Relaxed crystal structures

Hf2MoO6 (P-1), relaxed in HSE06:
{"group": "P-1", "cell": {"a": 3.303, "b": 4.049, "c": 7.885, "alpha": 75.44, "beta": 78.76, "gamma": 89.81}, "sites": [["Hf", "2i", 0.3226, 0.3283, 0.3434], ["Mo", "1a", 0, 0, 0], ["O", "2i", 0.1165, 0.7945, 0.7906], ["O", "2i", 0.2657, 0.755, 0.465], ["O", "2i", 0.4243, 0.7339, 0.117]]}

Hf2MoO6 (Pbcn), relaxed in HSE06:
{"group": "Pbcn", "cell": {"a": 14.415, "b": 5.687, "c": 5.26}, "sites": [["Mo", "4c", 0, 0.1569, 0.25], ["Hf", "8d", 0.1651, 0.3256, 0.7306], ["O", "8d", 0.0902, 0.3809, 0.3973], ["O", "8d", 0.0727, 0.1108, 0.9099], ["O", "8d", 0.2586, 0.1077, 0.5574]]}

Zr2MoO6 (P-1), relaxed in HSE06:
{"group": "P-1", "cell": {"a": 3.312, "b": 4.066, "c": 7.898, "alpha": 75.48, "beta": 78.67, "gamma": 89.81}, "sites": [["Zr", "2i", 0.3232, 0.3296, 0.343], ["Mo", "1a", 0, 0, 0], ["O", "2i", 0.1158, 0.7936, 0.792], ["O", "2i", 0.2655, 0.7545, 0.4657], ["O", "2i", 0.4244, 0.735, 0.1164]]}
